Relaxed crystal structures

Er2Ni2Sn (P4/mbm), relaxed in r2SCAN:
{"group": "P4/mbm", "cell": {"a": 7.262, "c": 3.598}, "sites": [["Er", "4g", 0.1734, 0.6734, 0], ["Ni", "4h", 0.3795, 0.8795, 0.5], ["Sn", "2b", 0, 0, 0.5]]}

Sc2Ni2Sn (P4/mbm), relaxed in PBEsol:
{"group": "P4/mbm", "cell": {"a": 7.017, "c": 3.339}, "sites": [["Sc", "4g", 0.1697, 0.6697, 0], ["Ni", "4h", 0.376, 0.876, 0.5], ["Sn", "2b", 0, 0, 0.5]]}

Er2Ni2Sn (P4/mbm), relaxed in PBEsol:
{"group": "P4/mbm", "cell": {"a": 7.196, "c": 3.576}, "sites": [["Er", "4g", 0.1734, 0.6734, 0], ["Ni", "4h", 0.3786, 0.8786, 0.5], ["Sn", "2b", 0, 0, 0.5]]}

Tm2Ni2Sn (P4/mbm), relaxed in r2SCAN:
{"group": "P4/mbm", "cell": {"a": 7.242, "c": 3.572}, "sites": [["Tm", "4g", 0.1726, 0.6726, 0], ["Ni", "4h", 0.3792, 0.8792, 0.5], ["Sn", "2b", 0, 0, 0.5]]}

Ho2Ni2Sn (P4/mbm), relaxed in r2SCAN:
{"group": "P4/mbm", "cell": {"a": 7.28, "c": 3.622}, "sites": [["Ho", "4g", 0.1741, 0.6741, 0], ["Ni", "4h", 0.38, 0.88, 0.5], ["Sn", "2b", 0, 0, 0.5]]}

Nd2Ni2Cd (P4/mbm), relaxed in r2SCAN:
{"group": "P4/mbm", "cell": {"a": 7.472, "c": 3.825}, "sites": [["Nd", "4g", 0.1786, 0.6786, 0], ["Ni", "4h", 0.3855, 0.8855, 0.5], ["Cd", "2b", 0, 0, 0.5]]}

Pr2Ni2Cd (P4/mbm), relaxed in r2SCAN:
{"group": "P4/mbm", "cell": {"a": 7.516, "c": 3.865}, "sites": [["Pr", "4g", 0.179, 0.679, 0], ["Ni", "4h", 0.3859, 0.8859, 0.5], ["Cd", "2b", 0, 0, 0.5]]}
